Relaxed surfaces of La2NS (Fd-3m)

Miller indices refer to the conventional cell with roughly a = 11.2 Å. A slab's termination, or an adsorbate's site, needn't be the most stable one. Unless it was free, the lattice is the bulk crystal's, which may come from another functional.

A (100) slab with O added as an adsorbate (16 La, 8 N, 1 O and 8 S atoms), relaxed in RPBE with the first 16 atoms held:
33
Lattice="7.971 0 0 0 7.971 0 0 0 24.3721" pbc="T T F"
S 0.012 3.985 6.519
S 3.974 3.985 6.519
La 5.978 1.732 6.711
La 5.978 6.239 6.711
N 4.182 0 6.964
N 7.774 0 6.964
La 1.993 1.84 7.003
La 1.993 6.131 7.003
La 0.192 0 9.43
La 3.794 0 9.43
N 1.993 2.032 9.415
N 1.993 5.939 9.415
S 5.978 2.019 9.502
S 5.978 5.952 9.502
La 0.219 3.985 9.634
La 3.767 3.985 9.634
La 1.993 2.21 12.257
La 1.992 5.76 12.255
La 5.978 2.15 12.445
N 0.051 3.986 12.45
N 3.934 3.985 12.449
La 5.978 5.821 12.445
S 0.028 0 12.47
S 3.956 0 12.469
N 5.981 2.337 14.765
N 5.975 5.638 14.765
La 4.196 3.984 14.97
La 7.759 3.988 14.97
S 1.991 1.955 15.414
S 1.99 6.016 15.415
La 7.693 0.003 15.49
La 4.256 7.967 15.488
O 5.973 0.001 16.778

A (100) slab (16 La, 8 N and 8 S atoms), relaxed in RPBE with the first 16 atoms held:
32
Lattice="7.971 0 0 0 7.971 0 0 0 24.3721" pbc="T T F"
S 0.012 3.985 6.519
S 3.974 3.985 6.519
La 5.978 1.732 6.711
La 5.978 6.239 6.711
N 4.182 0 6.964
N 7.774 0 6.964
La 1.993 1.84 7.003
La 1.993 6.131 7.003
La 0.192 0 9.43
La 3.794 0 9.43
N 1.993 2.032 9.415
N 1.993 5.939 9.415
S 5.978 2.019 9.502
S 5.978 5.952 9.502
La 0.219 3.985 9.634
La 3.767 3.985 9.634
La 1.993 2.212 12.24
La 1.993 5.758 12.241
S 0.026 0 12.372
S 3.96 0 12.372
La 5.978 2.184 12.441
La 5.978 5.787 12.441
N 0.039 3.986 12.457
N 3.947 3.985 12.457
N 5.978 1.797 14.912
La 4.14 3.985 14.876
La 7.817 3.985 14.876
N 5.978 6.173 14.911
La 7.708 -0.001 15.163
La 4.248 7.97 15.163
S 1.993 2.006 15.357
S 1.993 5.964 15.357
